Relaxed surfaces of InAl2Sb3 (Cmc21)

Miller indices refer to the conventional cell with roughly a = 13.3 Å, b = 7.7 Å, c = 7.3 Å. A slab's termination, or an adsorbate's site, needn't be the most stable one. Unless it was free, the lattice is the bulk crystal's, which may come from another functional.

A (110) slab (8 Al, 4 In and 12 Sb atoms), relaxed in r2SCAN+rVV10:
24
Lattice="7.287 0 0 0 7.6543 0 0 0 25.3919" pbc="T T F"
Sb 4.414 4.364 6.984
Sb 0.972 7.265 6.952
In 7.046 4.885 7.744
Al 3.395 6.653 7.753
Al 0.094 0.601 9.268
Sb 4.686 0.725 9.278
Al 3.719 3.232 9.299
Sb 1.037 3.098 9.51
Sb 4.671 4.348 11.541
Sb 0.88 6.951 11.471
Al 0.067 4.414 11.632
In 3.71 7.013 11.585
In 0.067 0.641 13.807
Al 3.71 3.24 13.759
Sb 4.523 0.703 13.921
Sb 1.028 3.306 13.851
Sb 4.68 4.556 15.882
Al 0.075 4.422 16.093
Sb 1.042 6.929 16.114
Al 3.737 7.053 16.124
Al 7.038 1.001 17.639
In 3.403 2.77 17.648
Sb 4.615 0.389 18.44
Sb 0.771 3.291 18.408

A (100) slab (8 Al, 4 In and 12 Sb atoms), relaxed in r2SCAN+rVV10 with the first 8 atoms held:
24
Lattice="7.287 0 0 0 7.6547 0 0 0 25.3598" pbc="T T F"
Sb 4.617 1.22 11.489
Sb 0.973 6.435 11.489
Al 0.004 1.259 11.561
Al 3.647 6.396 11.561
Sb 0.818 2.438 13.799
In 3.64 2.519 13.799
In 7.284 5.136 13.799
Sb 4.462 5.217 13.799
Sb 4.353 1.562 6.921
Sb 0.709 6.093 6.921
In 6.947 0.906 7.697
In 3.303 6.749 7.697
Al 3.677 2.509 9.326
Al 0.034 5.145 9.326
Sb 0.984 2.637 9.486
Sb 4.628 5.018 9.486
Sb 4.63 1.18 16.107
Al 0.032 1.327 16.1
Al 3.675 6.327 16.1
Sb 0.987 6.475 16.107
Al 3.39 2.967 17.593
Al 7.034 4.688 17.593
Sb 0.92 2.475 18.339
Sb 4.564 5.18 18.339

A (010) slab (12 Al, 6 In and 18 Sb atoms), relaxed in r2SCAN+rVV10:
36
Lattice="7.287 0 0 0 13.2575 0 0 0 23.3826" pbc="T T F"
Sb 4.532 2.328 6.877
Sb 4.532 10.929 6.877
Sb 4.336 6.629 6.996
Al 6.925 2.224 7.832
Al 6.925 11.033 7.832
In 6.937 6.629 7.854
Sb 0.951 0 8.376
In 3.855 0 8.351
Al 3.826 4.41 8.411
Al 3.826 8.847 8.411
Sb 1.088 4.315 8.572
Sb 1.088 8.943 8.572
Sb 4.691 4.325 10.955
Sb 4.691 8.932 10.955
In 0.078 0 11.12
Sb 4.533 0 11.113
Al 0.089 4.39 11.081
Al 0.089 8.868 11.081
Al 3.732 2.239 12.302
Sb 0.889 6.629 12.27
In 3.721 6.629 12.263
Al 3.732 11.019 12.302
Sb 1.047 2.303 12.428
Sb 1.047 10.954 12.428
Sb 4.731 2.314 14.811
Sb 4.731 10.944 14.811
Al 0.182 2.218 14.971
In 0.212 6.629 15.032
Sb 4.594 6.629 15.006
Al 0.182 11.039 14.971
In 3.294 0 15.529
Al 3.281 4.405 15.55
Al 3.281 8.853 15.55
Sb 0.693 0 16.387
Sb 0.889 4.301 16.505
Sb 0.889 8.957 16.505

A (310) slab (12 Al, 6 In and 18 Sb atoms), relaxed in r2SCAN+rVV10:
36
Lattice="7.287 0 0 0 13.2581 0 0 0 23.3883" pbc="T T F"
Sb 0.679 5.412 6.846
Sb 0.888 10.043 6.878
Sb 0.903 1.108 7.045
In 3.245 5.485 7.796
Al 3.279 10.012 7.839
Al 3.334 1.076 7.904
Al 0.18 3.294 8.415
In 0.194 7.746 8.395
Sb 4.735 12.149 8.383
Al 0.195 12.153 8.374
Sb 4.73 3.219 8.581
Sb 4.59 7.835 8.571
Sb 1.047 3.418 10.956
Sb 0.892 12.056 10.957
Al 3.73 3.347 11.087
Sb 1.045 7.728 11.118
Al 3.729 7.732 11.121
In 3.721 12.122 11.086
In 0.078 1.137 12.302
Al 0.086 5.526 12.267
Sb 4.688 5.53 12.271
Al 0.087 9.911 12.301
Sb 4.536 1.202 12.431
Sb 4.69 9.84 12.432
Sb 0.946 5.423 14.818
Sb 1.087 10.039 14.808
Sb 1.091 1.109 15.006
Al 3.838 1.105 15.014
In 3.838 5.512 14.993
Al 3.824 9.964 14.973
Al 6.923 3.246 15.549
Al 6.977 12.182 15.485
In 6.889 7.773 15.593
Sb 4.546 12.15 16.344
Sb 4.532 3.215 16.51
Sb 4.323 7.846 16.543
